Relaxed structures from a DFT study of the reaction Si-H + HCl → Si-Cl + H2 of one molecule with one Si-H bond in hydrogenated amorphous silicon carbide (SiC:H) with 42% H (modelled as Si40C44H60)

They can include metastable forms, forms that only their symmetry keeps from distorting, and reference structures, such as a clean host or a free molecule. Many lattices were held, and may come from another functional. Learned potentials proposed many of the starting structures, and made any amorphous part.

A cell of the film with the gas or its products, at a minimum along the reaction's path (44 C, 1 Cl, 61 H and 40 Si atoms), relaxed in r2SCAN+rVV10:
146
Lattice="11.5108 0.0147 0.3365 0.017 11.3964 0.351 0.337 0.3487 11.2962" pbc="T T T"
C 2.827 0.75 0.295
H 0.668 6.457 0.266
H 7.413 1.25 0.354
Si 1.082 1.435 0.455
H 10.371 3.743 0.492
H 2.879 4.235 0.518
H 6.624 8.04 0.512
C 3.869 3.768 0.584
H 8.903 6.192 0.585
C 8.012 0.495 0.913
C 11.122 0.297 1.008
Si 10.345 8.06 0.958
H 5.347 10.137 1.093
Si 9.597 1.46 1.246
H 6.892 5.365 1.429
C 9.421 6.554 1.482
H 4.129 3.664 1.642
H 10.163 5.78 1.73
Si 1.69 8.895 1.698
C 1.013 2.495 2.012
H 1.727 3.327 2.044
C 5.249 10.498 2.123
H 1.922 5.688 2.216
Si 6.717 0.158 2.276
H 4.723 6.676 2.272
Si 3.565 11.41 2.251
H 6.712 8.452 2.364
C 11.242 8.882 2.43
H 6.193 1.546 2.487
H 11.53 2.947 2.493
H 7.776 4.261 2.462
C 7.168 5.177 2.477
H 9.623 1.943 2.659
Si 2.33 7.032 2.704
H 8.298 8.983 2.778
Si 8.292 6.631 2.926
C 2.766 9.848 2.922
Si 11.024 10.659 2.869
H 6.25 4.961 3.017
H 3.778 2.238 3.094
C 4.199 7.184 3.098
C 7.485 8.314 3.127
Si 4.436 9.102 3.202
C 3.349 1.246 3.276
H 9.644 10.817 3.377
Si 1.501 1.451 3.547
H 11.43 4.96 3.801
C 0.649 11.151 4.016
H 3.837 0.849 4.174
C 1.247 7.712 4.184
Si 10.891 8.078 4.199
H 4.136 4.785 4.299
H 1.908 5.056 4.306
C 9.404 6.641 4.438
C 7.297 11.017 4.351
Si 1.816 9.677 4.49
H 8.332 11.332 4.489
H 0.65 3.411 4.646
H 6.672 0.235 4.683
H 8.576 3.703 4.741
Si 4.534 6.178 4.686
Si 6.936 9.207 4.715
H 6.485 4.776 4.937
Si 10.485 5.243 4.921
C 5.088 9.253 4.94
H 10.042 2.752 5.002
H 9.8 0.42 5.074
C 1.248 2.595 5.062
H 2.244 3.044 5.2
Si 1.618 6.199 5.198
C 9.521 3.668 5.298
C 6.298 5.765 5.372
H 4.824 8.287 5.401
H 4.536 0.341 5.812
Si 8.009 6.584 5.788
C 10.609 9.15 5.765
Si 11.022 11.027 5.76
C 3.22 6.598 6.065
C 7.587 8.319 6.266
H 5.995 5.523 6.405
C 11.505 5.917 6.401
C 2.535 9.805 6.388
Si 4.415 10.263 6.352
H 8.281 11.473 6.519
Si 0.615 2.118 6.78
H 3.45 5.862 6.853
Si 9.094 9.148 6.892
Si 11.419 7.784 6.985
Si 2.348 8.034 7.006
C 11.561 0.335 7.06
Si 9.234 3.806 7.125
C 8.482 5.546 7.352
C 8.495 10.898 7.424
H 5.413 7.146 7.52
H 8.171 2.836 7.592
Si 0.308 4.91 7.608
H 1.76 4.576 7.699
H 7.47 5.261 7.683
Si 6.409 8.223 7.728
H 3.807 0.396 7.926
H 6.415 1.051 7.943
C 5.518 9.857 7.862
Si 1.547 10.767 7.853
C 10.832 3.342 8.015
C 10.031 8.085 8.223
H 4.534 2.864 8.434
Si 6.907 11.034 8.423
Si 9.996 11.397 8.417
C 2.861 0.289 8.474
Si 2.199 2.047 8.584
Si 8.908 6.719 8.763
C 2.743 7.782 8.815
H 4.884 9.822 8.76
H 7.428 3.34 8.93
H 2.59 6.708 9.002
H 3.809 7.968 8.995
C 3.701 3.033 9.129
H 11.575 5.774 9.133
H 3.52 4.115 9.16
C 7.357 7.648 9.275
Si 10.432 9.43 9.444
C 0.665 10.049 9.41
C 9.945 0.891 9.672
H 6.67 6.926 9.745
Si 10.71 2.61 9.784
C 0.936 2.019 9.928
Cl 6.93 4.075 9.89
H 9.419 5.955 9.931
Si 1.71 8.685 10.091
C 7.262 10.651 10.199
H 11.501 6.976 10.481
H 4.814 11.01 10.46
Si 7.728 8.892 10.636
Si 3.362 11.174 10.604
H 6.405 11.022 10.761
Si 11.609 11.693 10.772
H 5.59 1.917 10.893
Si 4.228 2.516 10.896
C 0.522 7.545 10.908
C 9.519 9.401 11.107
Si 8.809 11.227 11.05
H 9.034 3.769 11.317
C 2.794 9.532 11.305
C 10.033 3.329 11.379
H 4.914 4.821 11.43
H 3.723 8.953 11.463

A cell of the film with the gas or its products, at a minimum along the reaction's path (44 C, 1 Cl, 61 H and 40 Si atoms), relaxed in r2SCAN+rVV10:
146
Lattice="11.5108 0.0147 0.3365 0.017 11.3964 0.351 0.337 0.3487 11.2962" pbc="T T T"
C 2.833 0.759 0.288
H 7.428 1.238 0.343
H 0.684 6.456 0.258
Si 1.071 1.434 0.447
H 10.375 3.735 0.484
H 2.818 4.308 0.476
H 6.636 8.029 0.502
C 3.793 3.819 0.583
H 8.92 6.179 0.576
C 8.02 0.481 0.904
Si 10.355 8.053 0.948
C 11.127 0.288 0.998
H 5.351 10.135 1.086
Si 9.602 1.453 1.237
H 6.902 5.357 1.413
C 9.434 6.548 1.474
H 4.009 3.717 1.65
H 10.177 5.777 1.729
Si 1.697 8.899 1.687
C 1.004 2.491 2.006
H 1.709 3.332 2.038
C 5.253 10.5 2.115
H 1.919 5.694 2.205
Si 3.571 11.413 2.249
Si 6.726 0.151 2.27
H 4.726 6.678 2.26
H 7.784 4.255 2.448
H 6.694 8.422 2.36
C 11.248 8.879 2.42
H 6.205 1.543 2.474
H 11.518 2.934 2.492
C 7.176 5.171 2.461
H 9.624 1.93 2.651
Si 2.332 7.035 2.695
H 8.278 8.98 2.743
Si 8.299 6.625 2.914
C 2.771 9.851 2.913
Si 11.028 10.653 2.861
H 6.258 4.956 3.002
H 3.778 2.245 3.085
C 4.202 7.184 3.086
C 7.481 8.304 3.112
Si 4.44 9.101 3.194
C 3.351 1.252 3.269
H 9.648 10.813 3.367
Si 1.501 1.45 3.541
H 11.445 4.981 3.787
C 0.652 11.15 4.008
H 3.839 0.859 4.169
C 1.253 7.714 4.174
Si 10.893 8.074 4.19
H 4.135 4.785 4.285
H 1.917 5.059 4.293
C 7.304 11.009 4.343
C 9.408 6.639 4.428
Si 1.819 9.675 4.483
H 8.339 11.322 4.481
H 0.658 3.415 4.637
H 6.681 0.227 4.676
H 8.598 3.7 4.715
Si 4.538 6.176 4.674
Si 6.942 9.197 4.705
H 6.487 4.771 4.92
Si 10.493 5.242 4.908
C 5.093 9.25 4.93
H 10.063 2.756 4.98
H 9.801 0.417 5.065
C 1.251 2.595 5.055
H 2.249 3.038 5.198
Si 1.624 6.198 5.188
C 9.541 3.67 5.277
C 6.3 5.759 5.357
H 4.826 8.284 5.389
H 4.545 0.337 5.801
Si 8.012 6.572 5.78
C 10.613 9.148 5.756
Si 11.023 11.024 5.751
C 3.225 6.598 6.055
C 7.591 8.31 6.255
Si 4.422 10.26 6.343
H 5.997 5.511 6.389
C 11.511 5.917 6.389
C 2.541 9.805 6.379
H 8.284 11.469 6.514
Si 0.605 2.119 6.768
H 3.455 5.862 6.843
Si 9.097 9.141 6.882
Si 11.424 7.779 6.974
Si 2.353 8.032 6.997
C 11.563 0.333 7.05
Si 9.206 3.767 7.107
C 8.479 5.528 7.342
C 8.497 10.89 7.416
H 8.161 2.792 7.52
H 5.417 7.138 7.508
Si 0.294 4.902 7.594
H 1.747 4.575 7.692
H 7.468 5.236 7.671
Si 6.413 8.214 7.716
Si 1.552 10.768 7.841
H 3.811 0.405 7.909
H 6.412 1.042 7.942
C 5.521 9.849 7.854
C 10.824 3.333 8
C 10.036 8.076 8.211
H 4.533 2.888 8.448
Si 6.909 11.028 8.415
Si 9.998 11.39 8.407
C 2.866 0.298 8.46
Si 2.19 2.051 8.567
Si 8.912 6.708 8.743
H 4.885 9.812 8.75
C 2.752 7.78 8.805
H 2.595 6.707 8.993
H 3.82 7.963 8.981
C 3.682 3.058 9.121
H 3.489 4.138 9.135
H 11.56 5.766 9.121
C 7.362 7.639 9.261
Si 10.44 9.422 9.43
C 0.674 10.045 9.398
C 9.95 0.88 9.664
H 6.673 6.922 9.736
Si 10.701 2.604 9.769
C 0.935 2.016 9.918
Cl 6.993 4.181 9.919
H 9.412 5.945 9.92
Si 1.723 8.687 10.082
C 7.269 10.638 10.191
H 6.393 3.096 10.37
H 4.826 11.046 10.449
H 11.523 6.976 10.47
Si 7.738 8.879 10.623
Si 3.371 11.185 10.587
H 6.41 10.998 10.758
Si 11.613 11.687 10.76
H 5.57 2.044 10.896
Si 4.142 2.572 10.902
C 0.538 7.545 10.901
Si 8.817 11.213 11.039
C 9.529 9.391 11.095
H 9.038 3.759 11.313
C 2.807 9.544 11.294
C 10.037 3.319 11.372
H 4.876 4.841 11.445
H 3.738 8.968 11.456

A cell of the film with the gas or its products, at a minimum along the reaction's path (44 C, 1 Cl, 61 H and 40 Si atoms), relaxed in r2SCAN+rVV10:
146
Lattice="11.5108 0.0147 0.3365 0.017 11.3964 0.351 0.337 0.3487 11.2962" pbc="T T T"
C 2.892 0.798 0.333
H 0.697 6.484 0.326
H 7.434 1.246 0.416
Si 1.127 1.474 0.495
H 10.224 3.822 0.513
C 4.164 3.755 0.623
H 8.958 6.202 0.647
H 6.662 8.034 0.597
H 3.228 4.32 0.699
C 8.037 0.496 0.977
Si 10.371 8.086 1.019
C 11.163 0.336 1.064
H 5.366 10.152 1.154
Si 9.614 1.483 1.293
H 6.991 5.337 1.444
C 9.459 6.576 1.55
H 4.548 3.578 1.632
H 10.207 5.813 1.814
Si 1.706 8.929 1.752
C 1.066 2.533 2.051
H 1.803 3.348 2.084
H 0.08 2.995 2.182
C 5.27 10.515 2.185
Si 6.743 0.165 2.34
H 1.928 5.72 2.259
H 4.728 6.701 2.321
Si 3.595 11.441 2.304
H 6.729 8.476 2.431
H 6.218 1.556 2.543
C 7.191 5.197 2.516
C 11.257 8.917 2.49
H 7.768 4.264 2.593
H 9.649 1.988 2.699
Si 2.338 7.061 2.757
H 8.315 9.004 2.846
Si 11.045 10.695 2.924
H 6.232 5.037 3.001
Si 8.312 6.651 2.979
C 2.781 9.881 2.976
H 3.792 2.268 3.155
C 4.207 7.205 3.151
C 7.503 8.332 3.191
C 3.37 1.272 3.337
Si 4.448 9.123 3.259
H 9.662 10.865 3.422
Si 1.52 1.48 3.599
H 11.411 4.929 3.875
C 0.66 11.182 4.077
H 3.857 0.873 4.236
C 1.258 7.739 4.238
Si 10.902 8.104 4.257
H 4.152 4.804 4.355
H 1.91 5.084 4.351
C 7.312 11.028 4.417
C 9.418 6.661 4.496
Si 1.829 9.707 4.546
H 8.348 11.338 4.56
H 6.689 0.249 4.746
H 0.628 3.422 4.689
Si 4.551 6.197 4.741
Si 6.946 9.221 4.782
H 5.768 2.536 4.851
H 8.536 3.738 4.865
H 6.526 4.829 4.897
Si 10.479 5.253 4.994
C 5.099 9.26 4.997
H 9.798 0.434 5.142
C 1.247 2.623 5.11
H 9.994 2.768 5.122
H 2.232 3.095 5.245
Si 1.628 6.223 5.25
C 9.486 3.693 5.411
C 6.327 5.78 5.4
H 4.841 8.288 5.449
H 6.043 2.547 5.546
Si 8.022 6.616 5.841
C 10.614 9.173 5.828
Si 11.029 11.05 5.82
H 4.572 0.322 5.907
C 3.232 6.617 6.118
C 7.592 8.335 6.332
H 6.034 5.449 6.41
C 2.54 9.823 6.444
Si 4.426 10.247 6.423
C 11.516 5.937 6.459
H 8.258 11.49 6.604
Si 0.62 2.143 6.829
H 3.46 5.881 6.906
Si 11.43 7.805 7.043
Si 9.097 9.169 6.961
C 11.562 0.36 7.119
Si 2.355 8.051 7.061
Si 9.25 3.898 7.232
C 8.506 5.62 7.419
C 8.476 10.909 7.505
H 5.483 7.041 7.594
H 1.784 4.586 7.73
Si 0.336 4.931 7.665
H 7.503 5.316 7.762
Si 6.418 8.173 7.796
C 5.496 9.77 7.933
Si 1.56 10.796 7.908
H 3.826 0.428 7.966
H 6.184 0.894 8.002
Cl 7.717 2.778 8.083
C 10.845 3.373 8.076
C 10.059 8.11 8.292
C 2.882 0.327 8.519
H 4.515 3.054 8.463
Si 6.862 10.975 8.496
Si 9.993 11.415 8.481
Si 2.214 2.083 8.627
Si 8.94 6.756 8.835
H 4.859 9.748 8.829
C 2.748 7.786 8.869
H 3.82 7.937 9.047
H 2.561 6.718 9.051
C 3.684 3.118 9.18
H 11.625 5.798 9.194
H 3.414 4.178 9.275
C 7.378 7.648 9.358
Si 10.457 9.457 9.504
C 0.691 10.072 9.466
C 9.976 0.894 9.74
Si 10.715 2.623 9.835
H 6.714 6.907 9.835
C 0.954 2.05 9.977
H 9.434 5.95 9.987
Si 1.735 8.71 10.147
C 7.271 10.648 10.273
H 11.528 7.005 10.543
H 4.838 11.014 10.49
Si 3.393 11.206 10.646
H 5.672 1.954 10.735
Si 7.75 8.896 10.715
H 6.424 11.023 10.848
Si 11.639 11.715 10.829
Si 4.307 2.545 10.895
C 0.549 7.574 10.971
Si 8.828 11.234 11.107
C 9.542 9.414 11.167
H 8.939 3.683 11.28
C 9.976 3.339 11.399
H 5.227 4.742 11.398
C 2.814 9.57 11.359
H 3.746 8.996 11.528

A cell of the film after the reaction, with the volatile product taken out (44 C, 1 Cl, 59 H and 40 Si atoms), relaxed in r2SCAN+rVV10:
144
Lattice="11.5108 0.0147 0.3365 0.017 11.3964 0.351 0.337 0.3487 11.2962" pbc="T T T"
C 2.891 0.8 0.333
H 0.702 6.485 0.327
H 7.434 1.244 0.415
Si 1.126 1.476 0.495
H 10.223 3.822 0.51
C 4.162 3.758 0.622
H 8.96 6.203 0.646
H 6.67 8.023 0.599
H 3.225 4.322 0.7
C 8.037 0.495 0.978
Si 10.375 8.086 1.019
C 11.162 0.337 1.064
H 5.367 10.157 1.156
Si 9.613 1.484 1.292
H 6.98 5.355 1.444
C 9.461 6.577 1.549
H 4.548 3.582 1.631
H 10.208 5.813 1.815
Si 1.707 8.932 1.752
C 1.065 2.534 2.051
H 1.802 3.349 2.084
H 0.08 2.997 2.182
C 5.27 10.519 2.186
Si 6.743 0.17 2.342
H 1.931 5.723 2.258
H 4.729 6.706 2.32
Si 3.595 11.446 2.305
H 6.717 8.465 2.436
H 6.224 1.561 2.547
C 7.19 5.204 2.512
C 11.258 8.918 2.49
H 7.771 4.272 2.573
H 9.649 1.989 2.698
Si 2.34 7.064 2.756
H 8.303 9.01 2.831
Si 11.044 10.696 2.923
H 6.237 5.036 3.005
Si 8.313 6.654 2.977
C 2.782 9.885 2.976
H 3.796 2.27 3.162
C 4.208 7.209 3.15
C 7.5 8.334 3.189
C 3.37 1.275 3.339
Si 4.448 9.127 3.26
H 9.662 10.866 3.422
Si 1.52 1.481 3.599
H 11.417 4.939 3.87
C 0.659 11.184 4.077
H 3.856 0.872 4.237
C 1.259 7.742 4.238
H 4.146 4.806 4.349
H 1.911 5.087 4.349
Si 10.903 8.106 4.257
C 7.312 11.031 4.42
C 9.418 6.661 4.494
Si 1.829 9.709 4.546
H 8.348 11.341 4.563
H 6.688 0.252 4.748
H 0.623 3.421 4.688
Si 4.55 6.198 4.737
Si 6.947 9.222 4.783
H 8.541 3.741 4.856
H 6.518 4.812 4.911
Si 10.483 5.256 4.989
C 5.099 9.262 4.997
H 9.797 0.434 5.143
C 1.244 2.625 5.109
H 9.998 2.77 5.114
H 2.228 3.1 5.244
Si 1.629 6.225 5.249
C 9.492 3.696 5.403
C 6.324 5.772 5.401
H 4.841 8.291 5.449
Si 8.021 6.612 5.839
C 10.614 9.173 5.828
Si 11.028 11.051 5.82
H 4.583 0.326 5.908
C 3.233 6.619 6.117
C 7.591 8.331 6.331
H 6.029 5.463 6.417
C 2.542 9.826 6.444
Si 4.428 10.249 6.425
C 11.517 5.938 6.457
H 8.255 11.484 6.607
Si 0.618 2.143 6.829
H 3.461 5.883 6.904
Si 11.431 7.805 7.042
Si 9.097 9.165 6.962
C 11.562 0.36 7.119
Si 2.357 8.053 7.061
Si 9.249 3.896 7.224
C 8.506 5.617 7.417
C 8.474 10.904 7.508
H 5.483 7.039 7.597
H 1.782 4.585 7.728
Si 0.334 4.931 7.663
H 7.503 5.313 7.761
Si 6.418 8.171 7.797
C 5.496 9.767 7.935
Si 1.561 10.797 7.908
H 3.826 0.43 7.966
H 6.184 0.888 8.017
Cl 7.711 2.765 8.04
C 10.842 3.372 8.073
C 10.06 8.107 8.292
C 2.881 0.329 8.519
H 4.512 3.059 8.464
Si 6.863 10.971 8.502
Si 9.992 11.412 8.481
Si 2.212 2.085 8.626
Si 8.941 6.753 8.833
H 4.858 9.745 8.829
C 2.75 7.787 8.868
H 3.821 7.935 9.046
H 2.56 6.719 9.05
C 3.681 3.121 9.18
H 11.624 5.798 9.191
H 3.41 4.181 9.276
C 7.381 7.646 9.358
Si 10.459 9.455 9.504
C 0.692 10.072 9.466
C 9.974 0.893 9.74
Si 10.712 2.623 9.833
H 6.716 6.904 9.834
C 0.952 2.051 9.975
H 9.433 5.943 9.984
Si 1.738 8.711 10.147
C 7.271 10.641 10.278
H 11.533 7.004 10.544
H 4.84 11.02 10.488
Si 3.395 11.209 10.646
H 5.671 1.959 10.733
Si 7.754 8.89 10.717
Si 11.638 11.715 10.828
Si 4.306 2.549 10.895
H 6.424 11.015 10.851
C 0.554 7.573 10.972
Si 8.828 11.232 11.109
C 9.545 9.412 11.167
H 8.937 3.684 11.281
C 9.974 3.339 11.397
H 5.223 4.747 11.396
C 2.817 9.572 11.359
H 3.749 9 11.529

A cell of the film with the gas or its products, at a minimum along the reaction's path (44 C, 1 Cl, 61 H and 40 Si atoms), relaxed in r2SCAN+rVV10:
146
Lattice="10.943 0.0954 0.0464 0.0958 11.2304 -0.11 0.0471 -0.1086 11.5707" pbc="T T T"
H 4.705 2.144 0.02
Si 9.601 3.087 0.039
C 7.881 3.948 0.048
Si 8.408 5.736 0.033
H 0.757 7.329 -0.013
H 7.203 7.895 0.113
H 7.909 10.866 0.109
H 3.098 1.061 0.188
Si 4.091 4.431 0.229
C 6.908 6.839 0.2
H 5.636 10.984 0.24
H 10.08 9.672 0.46
H 2.659 4.076 0.577
C 10.873 10.416 0.598
Si 1.607 9.504 0.709
Si 3.091 6.882 0.797
C 1.405 7.656 0.804
H 10.621 5.88 1.071
C 4.506 8.061 1.141
H 5.982 1.277 1.55
C 6.955 1.785 1.494
C 9.603 5.87 1.476
H 10.654 10.992 1.507
H 2.591 3.477 1.583
C 5.323 4.822 1.62
Si 6.906 3.699 1.661
Si 5.836 6.748 1.703
H 0.929 7.353 1.738
C 10.107 2.903 1.826
H 0.25 2.698 1.857
H 3.009 5.903 1.919
H 9.461 6.837 1.959
H 2.904 11.166 1.972
C 2.529 10.157 2.189
H 9.669 2.028 2.322
H 7.507 1.386 2.36
H 4.802 4.516 2.536
Si 3.9 8.98 2.637
Cl 2.552 2.709 2.689
Si 9.545 4.464 2.717
H 10.195 8.506 2.732
H 7.69 7.615 2.995
H 1.865 10.257 3.056
C 7.769 4.218 3.284
C 6.733 7.189 3.347
H 4.673 1.079 3.429
H 3.213 7.844 3.356
H 10.478 4.736 3.849
H 0.578 8.234 3.836
C 10.438 8.189 3.75
H 9.4 0.172 3.853
H 7.79 3.314 3.919
H 10.239 7.122 3.861
C 5.027 9.665 3.91
H 4.637 5.542 3.964
H 0.224 10.871 4.004
H 2.107 1.173 4.264
H 5.362 2.726 4.303
Si 7.029 5.633 4.338
H 7.557 0.407 4.403
Si 5.13 0.2 4.524
C 10.172 11.016 4.513
Si 6.253 8.503 4.664
C 5.207 5.342 4.882
Si 9.653 9.299 5.01
H 2.67 3.603 5.082
C 6.826 0.606 5.194
H 9.264 5.785 5.201
H 2.515 9.008 5.289
H 6.9 1.667 5.437
Si 4.995 3.592 5.439
H 2.945 6.653 5.362
C 7.821 9.124 5.498
Si 3.923 9.475 5.462
H 9.887 2.282 5.645
Si 2.533 1.322 5.662
C 8.315 5.94 5.735
H 1.03 5.735 5.802
C 3.887 0.087 5.955
C 3.167 3.125 5.955
Si 10.199 0.902 6.11
H 0.319 4.152 6.079
Si 4.254 6.463 6.051
C 5.058 8.133 6.212
H 1.341 10.803 6.197
Si 7.458 10.736 6.515
C 1.069 0.629 6.601
C 0.852 4.975 6.571
Si 8.457 7.709 6.618
H 0.149 8.006 6.709
C 10.15 8.654 6.715
C 6.289 3.646 6.803
Si 7.965 4.535 7.033
H 6.518 2.641 7.168
Si 2.453 4.311 7.295
H 0.185 5.395 7.333
C 8.982 0.27 7.463
H 5.336 1.612 7.54
H 10.039 3.087 7.45
Si 4.569 0.373 7.625
C 3.85 5.556 7.642
C 6.037 10.382 7.821
Si 5.794 8.494 7.924
C 9.12 3.277 8.016
H 1.415 7.129 7.962
H 2.825 9.45 8.051
Si 9.962 9.973 8.104
Si 5.163 4.301 8.165
C 7.515 7.751 8.249
Si 1.394 0.632 8.411
H 9.482 3.893 8.847
Si 7.775 5.952 8.79
Si 8.702 1.601 8.865
H 0.569 1.749 8.909
C 3.253 0.853 8.953
C 1.73 7.32 8.992
C 2.184 3.696 9.062
C 0.533 10.407 9.058
Si 3.463 6.601 9.167
Si 1.908 9.161 9.221
Si 3.763 2.699 9.314
H 1.251 3.179 9.258
C 4.898 7.805 9.449
Si 8.237 9.135 9.42
C 6.31 4.933 9.477
Si 6.593 10.884 9.515
H 1.015 6.816 9.648
H 2.157 4.602 9.676
H 10.049 5.327 9.737
C 7.055 1.471 9.788
H 9.665 7.031 9.944
C 9.24 6.024 9.963
Si 6.566 3.269 10.383
Si 5.638 6.352 10.455
C 9.54 1.394 10.633
Si 3.495 0.039 10.651
H 8.696 8.63 10.737
Si 10.945 0.21 10.821
C 2.757 9.608 10.787
C 5.315 10.555 10.83
C 4.788 2.884 10.903
C 3.847 5.869 10.882
H 1.216 0.944 11.047
H 10.659 3.893 11.017
Si 4.502 8.875 10.987
Si 7.873 0.977 11.461

A cell of the film with the gas or its products, at a minimum along the reaction's path (44 C, 1 Cl, 61 H and 40 Si atoms), relaxed in r2SCAN+rVV10:
146
Lattice="10.943 0.0954 0.0464 0.0958 11.2304 -0.11 0.0471 -0.1086 11.5707" pbc="T T T"
H 4.747 2.059 0.009
H 1.204 4.893 -0.029
Si 9.605 3.028 0.066
C 7.898 3.903 0.088
Si 8.428 5.689 0.075
H 0.799 7.389 0.069
H 7.213 7.846 0.1
H 7.912 10.816 0.137
H 3.111 1.026 0.172
C 6.927 6.793 0.231
H 5.643 10.961 0.25
Si 4.127 4.322 0.401
H 10.134 9.669 0.493
C 10.92 10.423 0.611
Si 1.656 9.528 0.747
Si 3.118 6.867 0.884
C 1.453 7.692 0.89
H 10.618 5.958 1.171
C 4.548 8.044 1.178
C 6.978 1.74 1.527
Cl 2.543 3.425 1.481
C 9.595 5.845 1.538
H 10.689 11.026 1.5
H 5.991 1.257 1.56
Si 6.958 3.657 1.716
C 5.404 4.798 1.698
Si 5.882 6.727 1.747
H 0.962 7.39 1.816
H 0.255 2.593 1.888
C 10.117 2.84 1.859
H 3.013 11.203 1.957
H 3.063 5.961 2.056
H 9.357 6.773 2.059
C 2.607 10.211 2.195
H 7.507 1.309 2.39
H 9.639 1.985 2.353
H 4.906 4.508 2.63
Si 3.936 8.986 2.655
Si 9.589 4.418 2.752
H 10.21 8.449 2.763
H 7.721 7.616 3.046
H 1.955 10.346 3.068
C 7.821 4.177 3.341
H 4.714 1.062 3.422
C 6.772 7.168 3.39
H 3.201 7.881 3.373
C 10.459 8.148 3.784
H 9.395 0.106 3.857
H 10.545 4.685 3.866
H 10.287 7.077 3.903
H 0.596 8.22 3.868
C 5.063 9.645 3.939
H 7.843 3.279 3.986
H 4.677 5.554 4.013
H 0.223 10.823 4.008
H 2.193 1.364 4.149
H 5.398 2.724 4.318
H 7.589 0.39 4.441
Si 7.074 5.61 4.378
Si 5.161 0.184 4.529
C 10.174 10.971 4.521
Si 6.272 8.474 4.705
C 5.248 5.338 4.926
Si 9.665 9.256 5.039
H 2.722 3.642 5.054
C 6.847 0.583 5.222
H 9.304 5.757 5.258
H 2.531 8.997 5.304
H 2.966 6.612 5.396
H 6.924 1.642 5.478
Si 5.033 3.586 5.46
C 7.836 9.09 5.536
Si 3.938 9.467 5.476
Si 2.555 1.358 5.596
H 9.861 2.248 5.638
H 1.031 5.719 5.829
C 8.349 5.911 5.78
C 3.891 0.097 5.932
C 3.195 3.143 5.931
Si 10.2 0.875 6.106
H 0.334 4.128 6.101
Si 4.272 6.442 6.098
H 1.373 10.807 6.135
C 5.061 8.118 6.247
C 1.095 0.63 6.545
Si 7.468 10.7 6.541
C 0.866 4.952 6.593
Si 8.471 7.678 6.659
H 0.163 7.969 6.745
C 10.164 8.619 6.745
C 6.311 3.623 6.834
Si 7.986 4.511 7.077
H 6.538 2.616 7.194
Si 2.474 4.286 7.298
H 0.203 5.36 7.364
C 8.998 0.24 7.48
H 5.368 1.578 7.539
H 10.045 3.041 7.454
Si 4.575 0.355 7.618
C 3.863 5.525 7.689
C 6.03 10.346 7.84
C 9.142 3.245 8.038
H 1.418 7.058 8.025
Si 5.79 8.445 7.973
H 2.859 9.389 8.069
Si 9.98 9.945 8.121
Si 5.179 4.265 8.199
C 7.521 7.719 8.289
Si 1.419 0.611 8.375
Si 7.783 5.92 8.839
C 3.272 0.825 8.949
Si 8.714 1.57 8.888
H 0.578 1.719 8.865
H 9.529 3.855 8.863
C 1.733 7.275 9.05
C 0.568 10.384 9.044
C 2.207 3.647 9.05
Si 3.454 6.525 9.25
Si 1.933 9.122 9.238
Si 3.782 2.669 9.344
H 1.268 3.148 9.27
Si 8.251 9.114 9.444
C 6.322 4.889 9.518
C 4.895 7.726 9.518
Si 6.598 10.859 9.527
H 2.196 4.561 9.648
H 0.993 6.82 9.713
C 7.064 1.441 9.813
H 10.064 5.296 9.767
C 9.254 5.988 10.006
H 9.673 6.998 9.994
Si 6.578 3.232 10.424
Si 5.629 6.267 10.528
Si 3.511 0.002 10.646
C 9.546 1.341 10.647
Si 10.978 0.19 10.812
H 8.704 8.617 10.767
C 2.779 9.576 10.802
C 5.329 10.519 10.841
H 1.24 0.943 11.014
C 4.803 2.843 10.951
H 10.633 3.815 11.006
C 3.825 5.756 10.998
Si 4.522 8.838 11.022
H 1.032 5.359 11.127
Si 7.886 0.925 11.483
